Relaxed point defects in As2Te3 (R-3m)

Each is one defect in a periodic cell, named by the atoms that it adds and removes. Nearby atoms may have rearranged, and its site needn't be the most stable one. Unless it was free, the lattice is the bulk crystal's, which may come from another functional.

One interstitial P atom (As20PTe30, charge -1), relaxed in r2SCAN+rVV10:
51
Lattice="10.1192 -3.5054 0 -4.0477 2.3369 -9.9882 0 14.0216 0" pbc="T T T"
Te 4.105 2.403 -9.967
Te 3.984 9.356 -9.983
As 5.874 8.156 -8.338
As 6.151 1.099 -8.18
As 2.199 1.233 -8.209
As -0.03 4.625 -8.2
As 1.955 8.19 -8.217
As 3.923 11.698 -8.187
As 4.052 4.707 -8.115
As -0.304 11.588 -8.115
As -2.176 14.953 -8.145
As -2.068 8.078 -8.034
P -1.135 13.362 -6.661
Te 4.167 0.058 -6.601
Te -1.988 3.447 -6.574
Te 2.115 3.576 -6.619
Te 3.972 7.106 -6.553
Te -2.129 10.379 -6.561
Te 1.926 10.597 -6.585
Te 5.901 10.554 -6.623
Te 6.06 3.526 -6.491
Te -0.023 6.996 -6.541
Te 0.876 0.406 -5.918
Te 4.055 2.259 -3.491
Te 8.1 2.292 -3.468
Te 2.015 5.777 -3.516
Te 6.07 5.798 -3.547
Te -0.023 9.33 -3.519
Te 4.039 9.323 -3.523
Te 6.007 -1.223 -3.422
Te 0.01 2.441 -3.394
Te 8.087 9.364 -3.432
Te 2.077 12.761 -3.385
As 5.934 8.151 -1.993
As 5.944 1.095 -1.879
As 8.068 4.606 -1.875
As -0.103 4.65 -1.87
As 4.021 4.701 -1.854
As 1.931 8.117 -1.945
As -0.032 11.691 -1.911
As 1.999 1.215 -1.83
As 4.043 11.656 -1.797
As 8.015 -2.411 -1.678
Te 4.031 6.964 -0.143
Te 0 7.065 -0.052
Te 1.951 10.453 -0.086
Te 10.067 10.536 -0.055
Te 4.049 -0.049 -0.007
Te 2.076 3.488 -0.04
Te 6.079 3.516 -0.019
Te 6.031 10.519 -0.017

One interstitial P atom (As20PTe30, charge +1), loosely relaxed in r2SCAN+rVV10:
51
Lattice="10.1192 -3.5054 0 -4.0477 2.3369 -9.9882 0 14.0216 0" pbc="T T T"
Te 6.021 -1.123 -9.974
Te 2.057 5.792 -9.957
Te -4.017 9.404 -9.955
Te 2.054 12.87 -9.965
Te -1.978 5.894 -9.915
Te 4.049 9.35 -9.922
Te 4.02 2.298 -9.833
As 0.387 11.476 -8.395
As -2.363 15.295 -8.281
As -0.086 4.635 -8.177
As 3.98 4.608 -8.227
As 2.028 8.064 -8.175
As 3.999 11.718 -8.205
As 6.016 1.236 -8.068
As 2.095 1.207 -7.968
As -2.048 8.149 -7.977
As 5.793 8.236 -8.029
P -1.043 12.894 -7.229
Te -2.018 3.428 -6.607
Te 5.949 10.643 -6.551
Te 4.115 0.023 -6.502
Te 2.074 3.532 -6.516
Te 6.118 3.565 -6.46
Te 0.004 6.961 -6.53
Te 3.935 7.046 -6.482
Te 2.065 10.584 -6.519
Te -2.077 10.816 -6.123
Te 0.344 14.338 -5.775
Te 6.067 5.72 -3.565
Te -0.03 9.291 -3.578
Te 3.992 9.27 -3.565
Te 8.093 9.395 -3.617
Te 6.131 -1.208 -3.545
Te 4.085 2.124 -3.543
Te 1.983 5.716 -3.506
Te 8.098 2.339 -3.389
Te 0.097 2.501 -3.353
Te 2.113 12.808 -3.43
As 8.105 -2.296 -2.174
As 5.874 8.102 -2.004
As 1.854 8.233 -1.955
As 0.012 11.635 -2.026
As 5.914 1.062 -1.891
As 8.015 4.641 -1.861
As 3.902 4.724 -1.887
As 2.1 1.208 -1.792
As -0.084 4.838 -1.783
As 3.872 11.572 -1.8
Te 4.059 6.853 -0.256
Te 1.928 10.46 -0.25
Te 4.061 -0.063 -0.015

One interstitial P atom (As20PTe30, charge +3), relaxed in r2SCAN+rVV10:
51
Lattice="10.1192 -3.5054 0 -4.0477 2.3369 -9.9882 0 14.0216 0" pbc="T T T"
Te 0.018 2.372 -9.964
Te -4.013 16.337 -9.969
Te -0.047 9.35 -9.917
Te 2.033 12.886 -9.823
As 6.11 8.166 -8.382
As 1.877 8.236 -8.271
As -1.938 15.252 -8.288
As -2.062 8.045 -8.166
As 4.04 4.516 -8.075
As 0.001 4.696 -8.104
As 4.01 11.64 -8.136
As 0.188 11.822 -8.083
As 6.031 1.049 -8.048
As 2.037 1.176 -8.001
Te 4.155 6.989 -6.618
Te -0.056 7.071 -6.563
Te 6.118 10.426 -6.641
Te -2.139 10.484 -6.593
Te 4.045 -0.009 -6.468
Te -2.033 3.481 -6.531
Te 6.03 3.46 -6.539
Te 2.003 3.575 -6.451
Te 2.019 10.533 -6.528
Te 0.024 14.071 -6.475
P 6.101 8.136 -5.014
Te 6.117 -1.122 -3.454
Te 0.026 2.275 -3.545
Te 8.099 2.338 -3.52
Te 4.056 2.36 -3.458
Te 2.005 5.796 -3.518
Te 0.01 9.338 -3.469
Te 4.161 9.391 -3.391
Te 7.992 9.358 -3.37
Te 2.081 12.79 -3.435
Te 6.032 5.931 -3.346
As -0.011 4.677 -1.992
As 8.116 -2.164 -1.922
As 2.029 1.129 -1.902
As 6.109 1.278 -1.935
As 1.859 8.07 -1.931
As 8.155 4.704 -1.85
As 4.083 11.79 -1.832
As 3.954 4.608 -1.7
As 0.126 11.633 -1.726
As 6.026 8.202 -1.624
Te -0.001 6.98 -0.168
Te 2.07 10.519 -0.074
Te 8.096 -0.002 -0.006
Te 2.007 3.476 -0.02
Te 6.034 3.53 -0.024
Te 8.099 7.009 -0.002

One interstitial P atom (As20PTe30, atomic moments summing to 0.6 μB), relaxed in r2SCAN+rVV10:
51
Lattice="10.1192 -3.5054 0 -4.0477 2.3369 -9.9882 0 14.0216 0" pbc="T T T"
Te 3.988 9.346 -9.97
Te 4.107 2.397 -9.948
As 5.87 8.153 -8.299
As 6.141 1.112 -8.182
As 2.204 1.237 -8.245
As -0.041 4.613 -8.215
As 4.047 4.693 -8.154
As 1.953 8.174 -8.235
As -2.063 8.056 -8.104
As -0.265 11.613 -8.134
As 3.919 11.691 -8.142
As -2.215 14.952 -8.088
Te 4.14 0.059 -6.591
Te -2.001 3.44 -6.562
Te 2.104 3.595 -6.612
Te -0.043 6.963 -6.588
Te 3.969 7.062 -6.569
Te -2.085 10.366 -6.602
Te 5.88 10.544 -6.582
Te 1.927 10.56 -6.575
P -1.141 13.317 -6.612
Te 6.08 3.52 -6.528
Te 0.807 0.487 -5.887
Te 4.076 2.257 -3.493
Te 8.1 2.311 -3.471
Te 2.013 5.816 -3.512
Te 6.087 5.818 -3.529
Te 4.03 9.308 -3.51
Te -0.023 9.352 -3.49
Te 6.029 -1.249 -3.435
Te 0.012 2.435 -3.428
Te 8.105 9.401 -3.397
Te 2.067 12.746 -3.411
As 5.939 8.149 -1.97
As 5.95 1.09 -1.884
As 2.013 1.189 -1.857
As 8.072 4.631 -1.852
As -0.063 4.699 -1.939
As 4.025 4.708 -1.869
As 1.943 8.165 -1.933
As -0.031 11.702 -1.886
As 4.018 11.659 -1.806
As 7.994 -2.411 -1.662
Te 2.068 3.472 -0.057
Te 4.043 6.969 -0.141
Te 1.96 10.458 -0.063
Te 4.043 -0.062 -0.028
Te 6.066 3.503 -0.034
Te -0.002 7.063 -0.049
Te 6.045 10.529 -0.011
Te 10.086 10.519 -0.022

One interstitial P atom (As20PTe30, charge +2, atomic moments summing to 0.6 μB), loosely relaxed in r2SCAN+rVV10:
51
Lattice="10.1192 -3.5054 0 -4.0477 2.3369 -9.9882 0 14.0216 0" pbc="T T T"
Te 2.008 5.8 -9.986
Te 6.057 5.892 -9.957
Te 2.058 12.884 -9.965
Te 6.057 -1.116 -9.913
Te 3.958 2.298 -9.85
Te -2.041 5.887 -9.918
Te 4.038 9.371 -9.92
As 0.533 11.383 -8.414
As -2.231 15.395 -8.305
As -0.043 4.647 -8.184
As 4.028 4.593 -8.203
As 2.043 8.031 -8.159
As 6.029 1.245 -8.079
As -2.019 8.127 -8.113
As 4.082 11.704 -8.088
As 2.083 1.22 -7.996
As 5.831 8.216 -7.978
P -1.033 12.732 -7.344
Te -2.039 3.505 -6.613
Te -0.04 6.986 -6.553
Te 2.038 3.54 -6.542
Te 6.084 3.583 -6.511
Te 3.942 7.008 -6.487
Te 2.089 10.532 -6.479
Te 6.003 10.63 -6.503
Te 4.06 0.063 -6.449
Te -2.143 10.742 -6.222
Te 0.047 14.398 -5.832
Te 6.1 -1.201 -3.575
Te 3.999 9.277 -3.552
Te 8.035 9.352 -3.605
Te 4.078 2.197 -3.543
Te 1.973 5.742 -3.486
Te 6.052 5.793 -3.494
Te -0.042 9.281 -3.516
Te 2.057 12.809 -3.457
Te 8.081 2.36 -3.375
Te 0.052 2.471 -3.366
As 8.041 -2.309 -2.177
As 1.948 8.188 -1.951
As 6 8.184 -1.987
As 6.003 1.121 -1.944
As 3.979 4.698 -1.888
As 0.045 11.573 -1.94
As 2.099 1.155 -1.84
As 8.036 4.666 -1.786
As -0.043 4.824 -1.768
As 3.871 11.587 -1.845
Te 4.04 6.856 -0.191
Te 1.923 10.477 -0.241
Te 4.025 -0.035 -0.015
